Relaxed structures from a DFT study of Cl substituting for Si at the Σ5 (310)[001] symmetric tilt grain boundary in fluorite CoSi2

They can include metastable forms and reference structures, such as a clean host or a free molecule. Learned potentials proposed many of the starting structures, and made any amorphous part.

A periodic cell (58 Co and 116 Si atoms), relaxed in r2SCAN with the first 30 atoms held:
174
Lattice="10.6311 0 0 0 8.4046 0 0 0 24.8159" pbc="T T T"
Co 2.725 0.786 0.029
Si 3.656 7.072 0.006
Co 8.019 0.847 0.064
Si 0.061 6.964 0.959
Si 1.296 2.67 1.147
Si 9.299 2.707 1.142
Si 6.72 2.503 1.173
Si 3.938 2.69 1.153
Co 5.468 6.508 1.215
Co 7.831 4.404 1.833
Si 4.041 0.046 1.969
Si 6.635 0.032 1.978
Si 9.235 0.237 1.963
Si 1.421 0.259 1.953
Co 2.629 4.325 1.968
Co 8.079 4.057 22.852
Si 1.355 8.123 22.975
Si 9.35 8.109 22.986
Si 1.401 2.174 23.518
Si 9.254 2.189 23.509
Co 5.449 6.568 23.541
Si 6.733 2.352 23.583
Si 3.936 2.537 23.591
Co 0.077 6.292 23.7
Co 10.608 3.738 24.37
Si 6.377 4.64 24.621
Co 4.04 4.792 24.641
Si 8.87 5.306 24.746
Si 1.798 5.151 24.792
Si 7.248 7.15 24.793
Co 5.315 1.774 2.723
Co 10.606 1.85 2.805
Si 1.349 5.986 2.824
Si 9.265 5.993 2.784
Si 3.971 5.968 2.867
Si 6.681 6.005 2.997
Si 9.238 3.526 3.615
Co 2.646 7.713 3.629
Si 1.336 3.504 3.659
Si 3.975 3.464 3.668
Si 6.62 3.474 3.655
Co 8.007 7.722 3.666
Si 1.304 0.974 4.498
Si 3.987 0.98 4.489
Si 6.63 0.973 4.5
Si 9.317 0.99 4.514
Co 5.301 5.139 4.545
Co 10.597 5.175 4.462
Co 2.638 2.64 5.345
Co 7.969 2.655 5.326
Si 1.312 6.861 5.325
Si 3.974 6.854 5.322
Si 6.632 6.869 5.346
Si 9.307 6.871 5.346
Co 5.303 0.132 6.176
Co 10.623 0.136 6.2
Si 1.302 4.335 6.164
Si 3.96 4.314 6.186
Si 6.65 4.327 6.193
Si 9.299 4.333 6.174
Si 1.311 1.817 7.034
Si 3.963 1.789 7.038
Si 6.644 1.799 7.043
Si 9.283 1.818 7.044
Co 2.647 6.022 7.005
Co 7.963 6.042 6.998
Co 0.001 3.521 7.92
Co 5.312 3.491 7.858
Si 1.289 7.679 7.884
Si 3.995 7.669 7.853
Si 6.604 7.673 7.875
Si 9.301 7.709 7.895
Si 9.268 5.242 8.623
Co 2.621 0.897 8.724
Si 3.96 5.141 8.678
Si 1.375 5.216 8.654
Si 6.652 5.158 8.66
Co 7.938 0.918 8.758
Si 1.367 2.581 9.532
Si 9.233 2.584 9.501
Si 3.946 2.65 9.45
Si 6.629 2.703 9.6
Co 5.294 6.782 9.609
Co 10.622 6.87 9.638
Si 3.961 0.073 10.346
Co 0.013 4.379 10.347
Co 8.074 4.359 10.306
Si 6.596 0.062 10.378
Co 2.628 4.296 10.412
Si 1.29 0.182 10.536
Si 9.273 0.198 10.553
Co 5.192 1.815 11.138
Si 6.659 5.872 11.173
Si 3.9 6.033 11.16
Si 1.372 6.061 11.209
Si 9.2 6.114 11.193
Co 10.577 2.04 11.268
Si 8.909 3.382 12.24
Si 4.262 3.75 12.224
Si 1.758 3.111 12.254
Co 6.602 3.586 12.259
Si 3.373 1.249 12.385
Si 6.997 1.331 12.404
Co 7.889 7.631 12.446
Co 2.62 7.545 12.461
Si 10.582 1.474 13.359
Co 5.178 1.849 13.613
Si 6.675 5.709 13.558
Si 1.357 5.806 13.592
Si 3.919 5.892 13.581
Si 9.275 5.862 13.571
Co 2.688 4.035 14.208
Co 8.091 4.101 14.308
Si 1.413 8.239 14.365
Si 9.18 8.235 14.368
Si 3.998 8.376 14.396
Si 6.578 8.373 14.391
Co 5.315 6.625 15.128
Si 1.354 2.419 15.201
Si 9.29 2.423 15.234
Si 6.668 2.491 15.229
Co 0.013 6.607 15.193
Si 3.943 2.443 15.369
Si 1.363 4.904 16.037
Si 3.988 4.935 16.041
Si 6.673 4.941 16.046
Co 2.641 0.708 16.082
Co 7.957 0.73 16.053
Si 9.309 4.923 16.064
Co 0.028 3.231 16.867
Co 5.327 3.29 16.929
Si 1.322 7.432 16.911
Si 4.013 7.447 16.912
Si 6.624 7.445 16.896
Si 9.306 7.452 16.899
Si 6.638 1.577 17.742
Si 9.303 1.563 17.734
Co 2.676 5.762 17.72
Co 7.969 5.777 17.733
Si 1.333 1.551 17.755
Si 4.003 1.563 17.759
Si 9.295 4.065 18.543
Si 1.349 4.071 18.559
Si 3.991 4.089 18.613
Si 6.652 4.104 18.603
Co 0.004 8.279 18.576
Co 5.325 8.281 18.606
Co 2.667 2.384 19.428
Co 7.97 2.401 19.43
Si 1.346 6.591 19.424
Si 9.306 6.596 19.417
Si 3.989 6.597 19.456
Si 6.662 6.605 19.459
Si 1.36 0.681 20.246
Si 9.299 0.713 20.223
Co 10.618 4.885 20.218
Si 4.01 0.726 20.3
Si 6.642 0.729 20.282
Co 5.315 4.908 20.324
Si 1.281 3.166 21.066
Si 9.332 3.183 21.086
Si 3.931 3.256 21.109
Si 6.689 3.255 21.117
Co 2.675 7.448 21.171
Co 8.03 7.474 21.157
Si 1.324 5.752 21.848
Si 6.734 5.717 21.895
Si 9.33 5.731 21.914
Co 0 1.37 21.959
Co 5.316 1.631 22.036
Si 3.96 5.668 22.053
Co 2.457 4.044 22.777
Si 4.03 8.319 22.783
Si 6.657 8.321 22.752

A periodic cell (1 Cl, 58 Co and 115 Si atoms), relaxed in r2SCAN with the first 30 atoms held:
174
Lattice="10.6311 0 0 0 8.4046 0 0 0 24.8159" pbc="T T T"
Co 2.725 0.786 0.029
Si 3.656 7.072 0.006
Co 8.019 0.847 0.064
Si 0.061 6.964 0.959
Si 1.296 2.67 1.147
Si 9.299 2.707 1.142
Si 6.72 2.503 1.173
Si 3.938 2.69 1.153
Co 5.468 6.508 1.215
Co 7.831 4.404 1.833
Si 4.041 0.046 1.969
Si 6.635 0.032 1.978
Si 9.235 0.237 1.963
Si 1.421 0.259 1.953
Co 2.629 4.325 1.968
Co 8.079 4.057 22.852
Si 1.355 8.123 22.975
Si 9.35 8.109 22.986
Si 1.401 2.174 23.518
Si 9.254 2.189 23.509
Co 5.449 6.568 23.541
Si 6.733 2.352 23.583
Si 3.936 2.537 23.591
Co 0.077 6.292 23.7
Co 10.608 3.738 24.37
Si 6.377 4.64 24.621
Co 4.04 4.792 24.641
Si 8.87 5.306 24.746
Si 1.798 5.151 24.792
Si 7.248 7.15 24.793
Co 5.313 1.776 2.718
Co 10.605 1.854 2.803
Si 1.355 5.994 2.812
Si 9.255 6.001 2.774
Si 3.972 5.969 2.87
Si 6.675 6.005 3.002
Si 6.608 3.485 3.648
Si 9.232 3.532 3.612
Co 2.653 7.718 3.629
Si 1.338 3.509 3.66
Si 3.981 3.471 3.667
Co 7.995 7.727 3.666
Co 10.595 5.193 4.437
Si 1.314 0.99 4.489
Si 3.992 0.983 4.488
Si 6.617 0.977 4.502
Si 9.296 1.009 4.499
Co 5.297 5.147 4.556
Co 2.663 2.649 5.342
Co 7.938 2.67 5.316
Si 1.314 6.867 5.313
Si 3.974 6.864 5.334
Si 9.292 6.873 5.339
Si 6.626 6.876 5.361
Si 1.32 4.361 6.128
Si 9.273 4.357 6.138
Co 5.293 0.147 6.195
Co 10.614 0.148 6.158
Si 3.969 4.322 6.216
Si 6.629 4.333 6.222
Si 1.314 1.825 7.009
Si 6.626 1.826 7.045
Si 9.269 1.83 7.01
Co 2.646 6.029 7.012
Co 7.953 6.035 7.016
Si 3.963 1.818 7.067
Co 10.621 3.536 7.803
Si 1.319 7.72 7.802
Si 9.25 7.744 7.816
Co 5.311 3.51 7.93
Si 3.982 7.686 7.877
Si 6.607 7.686 7.881
Si 1.247 5.269 8.628
Co 2.6 0.934 8.743
Si 3.924 5.163 8.722
Si 6.694 5.161 8.714
Si 9.324 5.252 8.653
Co 7.939 0.966 8.751
Si 9.291 2.666 9.439
Si 1.29 2.67 9.493
Si 3.863 2.707 9.502
Co 10.597 7.065 9.525
Si 6.683 2.738 9.63
Co 5.315 6.777 9.639
Si 6.578 0.092 10.331
Si 3.939 0.079 10.361
Co 2.443 4.421 10.35
Co 8.156 4.378 10.379
Si 1.253 0.322 10.559
Si 9.269 0.307 10.565
Si 9.241 6.239 11.096
Si 1.361 6.281 11.078
Co 5.211 1.81 11.164
Si 6.723 5.942 11.202
Si 3.844 6.079 11.182
Co 10.555 2.132 11.278
Co 0.055 4.709 11.93
Si 1.756 3.134 12.31
Co 6.803 3.451 12.27
Si 7.064 1.235 12.392
Si 3.359 1.28 12.401
Si 8.971 3.301 12.453
Co 7.997 7.624 12.459
Co 2.534 7.656 12.455
Cl 4.718 3.601 12.583
Si 10.605 1.46 13.351
Si 1.322 5.757 13.528
Si 9.365 5.759 13.548
Si 6.768 5.814 13.572
Si 3.847 6.013 13.551
Co 5.257 1.727 13.654
Co 2.703 4.085 14.319
Co 8.02 4.116 14.398
Si 1.387 8.196 14.393
Si 9.245 8.178 14.377
Si 6.618 8.327 14.406
Si 3.993 8.356 14.405
Co 5.318 6.608 15.124
Si 1.379 2.405 15.185
Si 9.287 2.421 15.224
Co 0.029 6.575 15.222
Si 6.696 2.44 15.31
Si 3.947 2.398 15.406
Si 1.379 4.897 16.044
Co 2.637 0.677 16.085
Co 8 0.694 16.052
Si 4.02 4.919 16.058
Si 6.649 4.931 16.077
Si 9.308 4.913 16.084
Co 0.04 3.211 16.849
Si 1.336 7.401 16.931
Si 4.017 7.423 16.917
Si 6.637 7.43 16.899
Si 9.322 7.417 16.916
Co 5.335 3.25 16.957
Si 9.321 1.544 17.743
Co 2.695 5.737 17.735
Si 1.334 1.532 17.761
Si 3.999 1.533 17.776
Si 6.661 1.54 17.755
Co 7.966 5.763 17.754
Si 9.306 4.046 18.538
Si 1.351 4.051 18.559
Si 3.997 4.066 18.626
Si 6.657 4.085 18.619
Co 0.014 8.26 18.59
Co 5.331 8.259 18.606
Co 2.665 2.366 19.435
Co 7.982 2.384 19.433
Si 1.357 6.574 19.43
Si 9.308 6.584 19.431
Si 3.996 6.582 19.47
Si 6.664 6.591 19.471
Si 9.306 0.698 20.232
Co 10.622 4.872 20.216
Si 1.362 0.668 20.257
Si 4.016 0.711 20.302
Si 6.644 0.718 20.286
Co 5.317 4.893 20.333
Si 1.283 3.158 21.067
Si 3.928 3.245 21.112
Si 6.698 3.243 21.117
Si 9.335 3.176 21.089
Co 2.677 7.439 21.177
Co 8.027 7.467 21.164
Si 1.321 5.744 21.851
Si 6.734 5.709 21.899
Si 9.335 5.724 21.914
Co 0.001 1.368 21.963
Co 5.318 1.627 22.037
Si 3.961 5.66 22.058
Co 2.457 4.04 22.778
Si 4.03 8.318 22.786
Si 6.657 8.32 22.755

A periodic cell (1 Cl, 58 Co and 115 Si atoms), relaxed in r2SCAN with the first 30 atoms held:
174
Lattice="10.6311 0 0 0 8.4046 0 0 0 24.8159" pbc="T T T"
Co 2.725 0.786 0.029
Si 3.656 7.072 0.006
Co 8.019 0.847 0.064
Si 0.061 6.964 0.959
Si 1.296 2.67 1.147
Si 9.299 2.707 1.142
Si 6.72 2.503 1.173
Si 3.938 2.69 1.153
Co 5.468 6.508 1.215
Co 7.831 4.404 1.833
Si 4.041 0.046 1.969
Si 6.635 0.032 1.978
Si 9.235 0.237 1.963
Si 1.421 0.259 1.953
Co 2.629 4.325 1.968
Co 8.079 4.057 22.852
Si 1.355 8.123 22.975
Si 9.35 8.109 22.986
Si 1.401 2.174 23.518
Si 9.254 2.189 23.509
Co 5.449 6.568 23.541
Si 6.733 2.352 23.583
Si 3.936 2.537 23.591
Co 0.077 6.292 23.7
Co 10.608 3.738 24.37
Si 6.377 4.64 24.621
Co 4.04 4.792 24.641
Si 8.87 5.306 24.746
Si 1.798 5.151 24.792
Si 7.248 7.15 24.793
Co 5.311 1.777 2.716
Co 10.601 1.855 2.801
Si 1.353 5.996 2.809
Si 9.247 6.01 2.766
Si 3.964 5.977 2.867
Si 6.673 6.009 3.001
Si 6.596 3.494 3.641
Si 9.229 3.536 3.607
Co 2.643 7.722 3.631
Si 1.323 3.521 3.651
Si 3.975 3.478 3.661
Co 7.993 7.732 3.667
Co 10.582 5.208 4.427
Si 1.295 0.989 4.494
Si 3.974 0.995 4.477
Si 6.611 0.981 4.499
Si 9.292 1.016 4.504
Co 5.287 5.16 4.55
Co 2.639 2.661 5.325
Co 7.928 2.68 5.302
Si 1.294 6.879 5.311
Si 3.954 6.868 5.338
Si 9.285 6.88 5.344
Si 6.613 6.89 5.355
Si 1.306 4.382 6.123
Si 9.255 4.377 6.122
Co 10.596 0.146 6.182
Co 5.27 0.159 6.177
Si 3.934 4.346 6.191
Si 6.628 4.35 6.207
Si 1.293 1.84 6.986
Si 3.945 1.836 7.034
Si 6.606 1.845 7.026
Si 9.25 1.838 7.005
Co 2.61 6.046 7.022
Co 7.945 6.062 7.016
Co 10.607 3.549 7.768
Si 1.276 7.71 7.841
Co 5.276 3.54 7.877
Si 3.952 7.715 7.859
Si 6.582 7.712 7.87
Si 9.251 7.741 7.873
Si 9.292 5.218 8.644
Co 2.58 0.981 8.736
Co 7.898 0.994 8.736
Si 1.279 5.245 8.742
Si 3.908 5.196 8.697
Si 6.643 5.194 8.678
Si 9.246 2.713 9.415
Si 3.906 2.714 9.473
Si 1.275 2.837 9.479
Si 6.6 2.748 9.598
Co 5.274 6.826 9.603
Co 10.535 6.939 9.581
Si 0.962 0.539 10.124
Si 3.952 0.143 10.348
Co 8.055 4.369 10.338
Si 6.532 0.138 10.359
Co 2.634 4.331 10.436
Si 9.118 0.298 10.54
Co 5.179 1.885 11.149
Si 9.043 6.23 11.105
Co 10.503 2.141 11.238
Si 6.583 5.874 11.2
Si 3.895 6.062 11.183
Cl 1.038 7.358 11.539
Co 10.571 4.696 11.822
Si 4.245 3.748 12.207
Si 1.709 3.166 12.271
Co 6.596 3.626 12.274
Si 3.396 1.243 12.431
Si 6.944 1.352 12.43
Si 8.854 3.326 12.363
Co 7.823 7.652 12.432
Co 2.824 7.471 12.723
Si 10.58 1.45 13.351
Si 9.377 5.708 13.516
Co 5.152 1.906 13.648
Si 1.363 5.496 13.559
Si 6.714 5.732 13.585
Si 3.97 5.791 13.659
Co 2.846 3.851 14.236
Si 9.229 8.13 14.322
Co 8.014 4.078 14.38
Si 6.604 8.333 14.391
Si 1.459 8.163 14.46
Si 4.061 8.34 14.46
Si 1.383 2.344 15.226
Si 9.292 2.401 15.218
Co 0.06 6.519 15.171
Co 5.359 6.583 15.197
Si 6.681 2.421 15.287
Si 3.995 2.345 15.472
Co 8.004 0.665 16.032
Si 1.415 4.831 16.017
Si 4.04 4.875 16.084
Si 6.688 4.904 16.109
Si 9.318 4.877 16.066
Co 2.671 0.655 16.151
Co 0.046 3.189 16.859
Si 1.34 7.362 16.916
Si 4.038 7.391 16.947
Si 6.672 7.405 16.931
Si 9.349 7.394 16.88
Co 5.365 3.233 16.996
Si 9.326 1.518 17.731
Co 2.693 5.702 17.729
Si 1.342 1.519 17.781
Si 4.03 1.516 17.824
Si 6.684 1.513 17.754
Co 8.013 5.743 17.765
Si 9.328 4.021 18.548
Si 1.356 4.028 18.571
Si 4.007 4.05 18.643
Si 6.686 4.08 18.636
Co 0.024 8.238 18.575
Co 5.354 8.238 18.628
Co 7.997 2.364 19.434
Si 1.366 6.556 19.43
Si 9.328 6.575 19.439
Co 2.672 2.354 19.454
Si 4.001 6.562 19.47
Si 6.688 6.571 19.476
Si 9.324 0.682 20.227
Co 0.002 4.86 20.227
Si 1.362 0.652 20.261
Si 4.027 0.697 20.314
Si 6.657 0.709 20.297
Co 5.329 4.883 20.339
Si 1.288 3.147 21.077
Si 3.936 3.24 21.122
Si 6.709 3.233 21.12
Si 9.34 3.165 21.092
Co 2.683 7.429 21.176
Co 8.04 7.46 21.168
Si 1.329 5.742 21.857
Si 6.74 5.706 21.907
Si 9.341 5.718 21.919
Co 0.003 1.362 21.964
Co 5.322 1.622 22.041
Si 3.967 5.652 22.06
Co 2.461 4.038 22.782
Si 4.032 8.314 22.787
Si 6.664 8.316 22.756

A slab (1 Cl, 58 Co and 115 Si atoms, net moment 0.9 μB), relaxed in r2SCAN with the first 30 atoms held:
174
Lattice="10.6311 0 0 0 8.4046 0 0 0 37.41" pbc="T T F"
Co 8.067 4.074 16.045
Si 1.344 8.139 16.164
Si 9.346 8.125 16.172
Si 1.404 2.187 16.713
Si 9.239 2.201 16.705
Co 5.44 6.574 16.734
Si 6.723 2.365 16.77
Si 3.931 2.54 16.78
Co 0.066 6.302 16.896
Co 10.599 3.744 17.556
Si 6.369 4.648 17.812
Co 4.032 4.795 17.834
Si 8.862 5.316 17.937
Co 2.718 0.79 18.036
Si 1.79 5.16 17.973
Si 3.649 7.077 18.015
Si 7.239 7.159 17.986
Co 8.003 0.861 18.071
Si 0.05 6.97 18.975
Si 9.291 2.719 19.149
Si 6.713 2.516 19.182
Si 1.285 2.681 19.154
Si 3.923 2.696 19.159
Co 5.461 6.512 19.225
Co 7.825 4.416 19.842
Si 6.624 0.042 19.986
Si 4.031 0.055 19.976
Si 9.226 0.244 19.969
Si 1.411 0.268 19.961
Co 2.617 4.339 19.97
Cl 3.918 3.116 5.749
Si 10.598 1.452 6.499
Co 5.198 1.652 6.829
Si 1.234 5.713 6.848
Si 9.389 5.726 6.83
Co 2.701 4.066 7.485
Co 7.964 4.104 7.587
Si 1.365 8.182 7.571
Si 9.226 8.17 7.575
Si 4.033 8.315 7.646
Si 6.552 8.389 7.664
Si 1.331 2.436 8.373
Si 6.634 2.408 8.425
Si 9.278 2.424 8.393
Co 5.316 6.597 8.358
Co 0.003 6.606 8.549
Si 3.977 2.407 8.554
Co 2.643 0.718 9.224
Si 1.388 4.9 9.234
Si 3.965 4.923 9.214
Si 6.65 4.921 9.24
Co 7.975 0.714 9.264
Si 9.264 4.914 9.255
Co 0.006 3.247 10.05
Co 5.313 3.248 10.139
Si 4.004 7.418 10.065
Si 6.622 7.413 10.062
Si 1.343 7.462 10.144
Si 9.301 7.472 10.155
Si 3.983 1.536 10.947
Si 1.321 1.56 10.92
Si 6.643 1.559 10.934
Si 9.313 1.568 10.929
Co 2.683 5.767 10.943
Co 7.958 5.774 10.947
Si 9.29 4.063 11.737
Si 1.34 4.066 11.752
Si 3.985 4.089 11.793
Si 6.639 4.101 11.784
Co 0.016 8.3 11.824
Co 5.316 8.263 11.765
Co 2.66 2.38 12.607
Co 7.961 2.403 12.613
Si 1.347 6.598 12.632
Si 9.301 6.607 12.622
Si 3.989 6.593 12.67
Si 6.652 6.607 12.659
Si 9.284 0.726 13.433
Co 10.613 4.895 13.407
Si 1.37 0.693 13.467
Si 4.012 0.725 13.479
Si 6.627 0.727 13.465
Co 5.309 4.906 13.512
Si 1.275 3.177 14.248
Si 9.322 3.197 14.277
Si 3.924 3.256 14.294
Si 6.684 3.258 14.305
Co 8.015 7.485 14.35
Co 2.677 7.457 14.37
Si 6.722 5.722 15.088
Si 9.322 5.745 15.107
Si 1.319 5.761 15.051
Co 10.622 1.397 15.158
Co 5.31 1.635 15.222
Si 3.957 5.669 15.243
Si 6.65 8.33 15.946
Co 2.456 4.047 15.962
Si 4.025 8.33 15.982
Co 5.304 1.787 20.725
Co 10.595 1.866 20.807
Si 1.343 6.004 20.832
Si 9.252 6.011 20.798
Si 3.96 5.982 20.881
Si 6.672 6.018 21.014
Si 9.229 3.546 21.624
Co 2.646 7.728 21.644
Si 1.321 3.53 21.663
Si 3.979 3.489 21.664
Si 6.601 3.497 21.659
Co 7.99 7.737 21.681
Si 1.309 1.005 22.491
Si 3.985 0.997 22.503
Si 6.614 0.993 22.51
Si 9.291 1.024 22.508
Co 10.588 5.203 22.469
Co 5.29 5.163 22.565
Co 2.651 2.677 23.328
Co 7.937 2.69 23.322
Si 1.319 6.87 23.339
Si 3.961 6.874 23.354
Si 6.623 6.886 23.379
Si 9.28 6.877 23.367
Co 5.294 0.155 24.202
Co 10.617 0.159 24.159
Si 3.959 4.335 24.22
Si 6.621 4.341 24.232
Si 1.303 4.363 24.171
Si 9.281 4.356 24.18
Si 1.31 1.843 24.989
Si 9.273 1.843 25.01
Si 3.982 1.857 25.026
Si 6.615 1.854 25.036
Co 7.934 6.031 25.048
Co 2.648 6.024 25.055
Si 1.357 7.762 25.808
Si 9.239 7.757 25.817
Co 5.295 3.547 25.936
Co 10.622 3.508 25.879
Si 3.974 7.72 25.892
Si 6.587 7.698 25.916
Co 2.644 1.032 26.689
Co 7.925 0.999 26.707
Si 1.308 5.205 26.722
Si 9.295 5.204 26.677
Si 3.903 5.183 26.776
Si 6.67 5.193 26.771
Co 10.626 6.971 27.404
Si 9.303 2.638 27.535
Si 1.286 2.66 27.563
Si 3.955 2.695 27.564
Si 6.65 2.716 27.612
Co 5.243 6.834 27.667
Si 1.266 0.21 28.345
Si 6.637 0.119 28.397
Si 3.932 0.202 28.386
Si 9.239 0.172 28.419
Co 8.12 4.362 28.449
Co 2.523 4.35 28.565
Si 9.393 6.151 29.03
Si 1.229 6.142 29.167
Co 5.304 1.802 29.27
Co 10.579 1.845 29.3
Si 6.543 5.894 29.251
Si 3.79 6.161 29.254
Si 4.199 3.629 29.944
Co 10.58 4.327 30.049
Co 2.517 7.827 30.049
Si 8.759 2.901 30.14
Co 7.923 7.539 30.075
Si 1.772 2.872 30.151
Co 6.561 3.639 30.224
Si 6.989 1.156 30.645
Si 3.636 1.241 30.692
Si 8.255 5.231 30.915

A slab (1 Cl, 58 Co and 115 Si atoms, net moment 0.4 μB), relaxed in r2SCAN with the first 30 atoms held:
174
Lattice="10.6311 0 0 0 8.4046 0 0 0 37.41" pbc="T T F"
Co 8.067 4.074 16.045
Si 1.344 8.139 16.164
Si 9.346 8.125 16.172
Si 1.404 2.187 16.713
Si 9.239 2.201 16.705
Co 5.44 6.574 16.734
Si 6.723 2.365 16.77
Si 3.931 2.54 16.78
Co 0.066 6.302 16.896
Co 10.599 3.744 17.556
Si 6.369 4.648 17.812
Co 4.032 4.795 17.834
Si 8.862 5.316 17.937
Co 2.718 0.79 18.036
Si 1.79 5.16 17.973
Si 3.649 7.077 18.015
Si 7.239 7.159 17.986
Co 8.003 0.861 18.071
Si 0.05 6.97 18.975
Si 9.291 2.719 19.149
Si 6.713 2.516 19.182
Si 1.285 2.681 19.154
Si 3.923 2.696 19.159
Co 5.461 6.512 19.225
Co 7.825 4.416 19.842
Si 6.624 0.042 19.986
Si 4.031 0.055 19.976
Si 9.226 0.244 19.969
Si 1.411 0.268 19.961
Co 2.617 4.339 19.97
Si 10.623 1.451 6.503
Co 5.286 1.533 6.809
Si 9.371 5.75 6.824
Si 1.226 5.724 6.863
Si 3.936 5.68 6.882
Co 2.613 4.083 7.545
Co 7.977 4.1 7.561
Si 1.392 8.197 7.587
Si 9.22 8.179 7.566
Si 3.965 8.306 7.597
Si 6.633 8.349 7.655
Co 5.323 6.604 8.299
Si 1.301 2.383 8.418
Si 3.968 2.435 8.4
Si 6.642 2.421 8.401
Si 9.283 2.43 8.398
Co -0.001 6.636 8.54
Si 3.978 4.898 9.248
Si 6.645 4.932 9.205
Si 9.268 4.924 9.246
Co 2.662 0.712 9.265
Co 7.988 0.727 9.275
Si 1.341 4.91 9.271
Co 5.308 3.253 10.104
Co 10.616 3.25 10.077
Si 4.024 7.426 10.056
Si 6.632 7.428 10.065
Si 1.349 7.46 10.143
Si 9.289 7.467 10.154
Si 1.318 1.561 10.93
Si 3.993 1.557 10.922
Si 6.641 1.575 10.928
Si 9.313 1.562 10.945
Co 2.695 5.77 10.935
Co 7.941 5.765 10.936
Si 1.345 4.071 11.759
Si 3.99 4.077 11.796
Si 6.628 4.087 11.775
Si 9.277 4.07 11.752
Co 0.015 8.284 11.821
Co 5.321 8.269 11.762
Co 2.665 2.381 12.606
Co 7.961 2.401 12.62
Si 1.354 6.592 12.634
Si 9.294 6.599 12.62
Si 3.992 6.599 12.668
Si 6.652 6.604 12.656
Si 9.287 0.722 13.433
Co 10.615 4.896 13.412
Si 1.37 0.692 13.461
Si 4.013 0.725 13.472
Si 6.625 0.729 13.463
Co 5.31 4.905 13.507
Si 1.277 3.175 14.248
Si 9.322 3.198 14.279
Si 3.928 3.255 14.292
Si 6.683 3.259 14.304
Co 8.012 7.484 14.347
Co 2.678 7.458 14.372
Si 6.72 5.722 15.085
Si 9.321 5.746 15.105
Si 1.323 5.762 15.053
Co 10.624 1.396 15.155
Co 5.31 1.634 15.222
Si 3.959 5.67 15.241
Si 6.65 8.329 15.946
Co 2.46 4.046 15.96
Si 4.025 8.331 15.982
Co 5.303 1.789 20.727
Co 10.597 1.865 20.806
Si 1.342 6.002 20.831
Si 9.25 6.01 20.799
Si 3.965 5.98 20.883
Si 6.671 6.018 21.015
Si 9.23 3.542 21.621
Co 2.643 7.73 21.637
Si 1.32 3.528 21.666
Si 3.973 3.487 21.675
Si 6.605 3.496 21.661
Co 7.993 7.736 21.681
Si 1.3 1.001 22.499
Si 3.98 1 22.503
Si 6.619 0.991 22.505
Si 9.298 1.019 22.511
Co 10.582 5.198 22.469
Co 5.297 5.163 22.569
Co 2.635 2.671 23.344
Co 7.948 2.682 23.321
Si 1.297 6.879 23.32
Si 3.968 6.882 23.337
Si 6.638 6.882 23.384
Si 9.278 6.874 23.373
Co 5.301 0.157 24.191
Co 10.605 0.154 24.172
Si 3.959 4.332 24.211
Si 6.641 4.34 24.223
Si 1.282 4.355 24.178
Si 9.284 4.353 24.189
Si 1.284 1.849 25.011
Si 3.978 1.841 25.027
Si 6.639 1.83 25.035
Si 9.269 1.838 25.032
Co 2.627 6.048 25.002
Co 7.956 6.026 25.066
Si 1.308 7.73 25.835
Co 5.33 3.508 25.907
Co 10.588 3.511 25.914
Si 3.965 7.729 25.872
Si 6.62 7.724 25.893
Si 9.253 7.756 25.856
Si 3.99 5.224 26.637
Co 2.614 1.004 26.685
Co 7.948 1.02 26.749
Si 1.259 5.253 26.66
Si 6.666 5.173 26.763
Si 9.26 5.184 26.75
Si 3.954 2.651 27.53
Co 10.589 6.961 27.517
Si 1.271 2.651 27.604
Si 6.596 2.683 27.644
Si 9.317 2.666 27.637
Co 5.289 6.862 27.575
Co 2.639 4.392 28.212
Si 1.26 0.208 28.317
Si 3.897 0.141 28.426
Si 6.602 0.14 28.39
Si 9.219 0.206 28.498
Co 8.015 4.341 28.522
Si 3.82 6.079 29.141
Si 9.304 6.171 29.109
Si 1.215 5.924 29.192
Si 6.474 5.936 29.225
Co 5.209 1.78 29.257
Co 10.614 1.873 29.425
Si 3.989 3.582 29.919
Si 1.572 3.477 30.003
Co 2.418 7.681 30.013
Co 7.811 7.576 30.104
Si 8.67 2.87 30.209
Co 6.4 3.605 30.258
Co 10.22 4.489 30.317
Si 6.883 1.202 30.64
Si 8.026 5.268 30.961
Cl 0.968 0.389 31.249
